Relaxed structures from a DFT study of CH2CHCH adsorbed on Ir(111)

They can include metastable forms and reference structures, such as a clean host or a free molecule. Learned potentials proposed many of the starting structures, and made any amorphous part.

A slab (C3H4Ir96), relaxed in rev-vdW-DF2 with the first 64 atoms held:
103
Lattice="10.9144 0 0 -5.4572 9.4522 0 0 0 27.5" pbc="T T F"
Ir 1.364 0.788 6
Ir 4.093 0.788 6
Ir 6.822 0.788 6
Ir 9.55 0.788 6
Ir 0 3.151 6
Ir 2.729 3.151 6
Ir 5.457 3.151 6
Ir 8.186 3.151 6
Ir -1.364 5.514 6
Ir 1.364 5.514 6
Ir 4.093 5.514 6
Ir 6.822 5.514 6
Ir -2.729 7.877 6
Ir 0 7.877 6
Ir 2.729 7.877 6
Ir 5.457 7.877 6
Ir 0 0 8.228
Ir 2.729 0 8.228
Ir 5.457 0 8.228
Ir 8.186 0 8.228
Ir -1.364 2.363 8.228
Ir 1.364 2.363 8.228
Ir 4.093 2.363 8.228
Ir 6.822 2.363 8.228
Ir -2.729 4.726 8.228
Ir 0 4.726 8.228
Ir 2.729 4.726 8.228
Ir 5.457 4.726 8.228
Ir -4.093 7.089 8.228
Ir -1.364 7.089 8.228
Ir 1.364 7.089 8.228
Ir 4.093 7.089 8.228
Ir 0 1.575 10.456
Ir 2.729 1.575 10.456
Ir 5.457 1.575 10.456
Ir 8.186 1.575 10.456
Ir -1.364 3.938 10.456
Ir 1.364 3.938 10.456
Ir 4.093 3.938 10.456
Ir 6.822 3.938 10.456
Ir -2.729 6.301 10.456
Ir 0 6.301 10.456
Ir 2.729 6.301 10.456
Ir 5.457 6.301 10.456
Ir -4.093 8.665 10.456
Ir -1.364 8.665 10.456
Ir 1.364 8.665 10.456
Ir 4.093 8.665 10.456
Ir 1.364 0.788 12.684
Ir 4.093 0.788 12.684
Ir 6.822 0.788 12.684
Ir 9.55 0.788 12.684
Ir 0 3.151 12.684
Ir 2.729 3.151 12.684
Ir 5.457 3.151 12.684
Ir 8.186 3.151 12.684
Ir -1.364 5.514 12.684
Ir 1.364 5.514 12.684
Ir 4.093 5.514 12.684
Ir 6.822 5.514 12.684
Ir -2.729 7.877 12.684
Ir 0 7.877 12.684
Ir 2.729 7.877 12.684
Ir 5.457 7.877 12.684
Ir 8.2 0.014 14.911
Ir -1.359 2.373 14.899
Ir 1.368 2.362 14.896
Ir 4.104 2.359 14.894
Ir 6.833 2.376 14.909
Ir -0.017 4.708 14.924
Ir 2.733 4.719 14.907
Ir 5.468 4.725 14.894
Ir 8.184 4.725 14.921
Ir -4.077 7.074 14.911
Ir -1.366 7.069 14.913
Ir 1.367 7.077 14.893
Ir 4.109 7.079 14.901
Ir -5.446 9.448 14.906
Ir -2.72 9.441 14.892
Ir 0.008 9.445 14.902
Ir 5.448 1.544 17.081
Ir 8.212 1.509 17.077
Ir 0.04 1.551 17.08
Ir 2.747 1.565 17.078
Ir 1.391 3.923 17.086
Ir 4.117 3.92 17.077
Ir 0.057 6.304 17.064
Ir 2.753 6.292 17.08
Ir 5.471 6.283 17.075
Ir 1.39 8.649 17.078
Ir 4.12 8.636 17.081
Ir -4.073 8.663 17.078
Ir -1.339 8.668 17.078
Ir -1.313 3.938 17.222
Ir 6.796 3.909 17.177
Ir -2.699 6.333 17.172
C 8.032 3.459 18.713
H 8 2.484 19.245
C -1.998 4.462 19.244
C -2.431 5.885 19.228
H -3.421 6.031 19.688
H -1.692 6.555 19.687
H -1.258 4.156 19.997

A slab (C3H4Ir96), relaxed in rev-vdW-DF2 with the first 64 atoms held:
103
Lattice="10.9144 0 0 -5.4572 9.4522 0 0 0 27.5" pbc="T T F"
Ir 1.364 0.788 6
Ir 4.093 0.788 6
Ir 6.822 0.788 6
Ir 9.55 0.788 6
Ir 0 3.151 6
Ir 2.729 3.151 6
Ir 5.457 3.151 6
Ir 8.186 3.151 6
Ir -1.364 5.514 6
Ir 1.364 5.514 6
Ir 4.093 5.514 6
Ir 6.822 5.514 6
Ir -2.729 7.877 6
Ir 0 7.877 6
Ir 2.729 7.877 6
Ir 5.457 7.877 6
Ir 0 0 8.228
Ir 2.729 0 8.228
Ir 5.457 0 8.228
Ir 8.186 0 8.228
Ir -1.364 2.363 8.228
Ir 1.364 2.363 8.228
Ir 4.093 2.363 8.228
Ir 6.822 2.363 8.228
Ir -2.729 4.726 8.228
Ir 0 4.726 8.228
Ir 2.729 4.726 8.228
Ir 5.457 4.726 8.228
Ir -4.093 7.089 8.228
Ir -1.364 7.089 8.228
Ir 1.364 7.089 8.228
Ir 4.093 7.089 8.228
Ir 0 1.575 10.456
Ir 2.729 1.575 10.456
Ir 5.457 1.575 10.456
Ir 8.186 1.575 10.456
Ir -1.364 3.938 10.456
Ir 1.364 3.938 10.456
Ir 4.093 3.938 10.456
Ir 6.822 3.938 10.456
Ir -2.729 6.301 10.456
Ir 0 6.301 10.456
Ir 2.729 6.301 10.456
Ir 5.457 6.301 10.456
Ir -4.093 8.665 10.456
Ir -1.364 8.665 10.456
Ir 1.364 8.665 10.456
Ir 4.093 8.665 10.456
Ir 1.364 0.788 12.684
Ir 4.093 0.788 12.684
Ir 6.822 0.788 12.684
Ir 9.55 0.788 12.684
Ir 0 3.151 12.684
Ir 2.729 3.151 12.684
Ir 5.457 3.151 12.684
Ir 8.186 3.151 12.684
Ir -1.364 5.514 12.684
Ir 1.364 5.514 12.684
Ir 4.093 5.514 12.684
Ir 6.822 5.514 12.684
Ir -2.729 7.877 12.684
Ir 0 7.877 12.684
Ir 2.729 7.877 12.684
Ir 5.457 7.877 12.684
Ir 10.912 -0.001 14.902
Ir -1.351 2.371 14.901
Ir 1.372 2.367 14.892
Ir 4.094 2.362 14.894
Ir 6.827 2.362 14.894
Ir -2.716 4.731 14.897
Ir 0.019 4.732 14.923
Ir 2.723 4.734 14.907
Ir 5.458 4.729 14.896
Ir -4.093 7.091 14.901
Ir -1.347 7.075 14.926
Ir 1.368 7.069 14.927
Ir 4.092 7.08 14.9
Ir -2.729 9.447 14.898
Ir 0.004 9.441 14.893
Ir 2.73 9.441 14.901
Ir 0.016 1.587 17.079
Ir 2.737 1.575 17.073
Ir 5.474 1.568 17.076
Ir 8.207 1.573 17.081
Ir -1.381 3.924 17.075
Ir 4.155 3.904 17.069
Ir 6.84 3.931 17.079
Ir -2.753 6.298 17.08
Ir 5.465 6.295 17.079
Ir 4.093 8.647 17.081
Ir -4.099 8.67 17.08
Ir -1.388 8.697 17.068
Ir 1.39 8.699 17.066
Ir 1.411 3.925 17.157
Ir 2.748 6.269 17.205
Ir -0.062 6.36 17.265
C 1.931 5.172 18.772
C 0.608 5.618 19.235
C 0.204 6.978 19.345
H 0.972 7.755 19.433
H 2.612 4.71 19.502
H -0.035 4.858 19.697
H -0.741 7.202 19.846
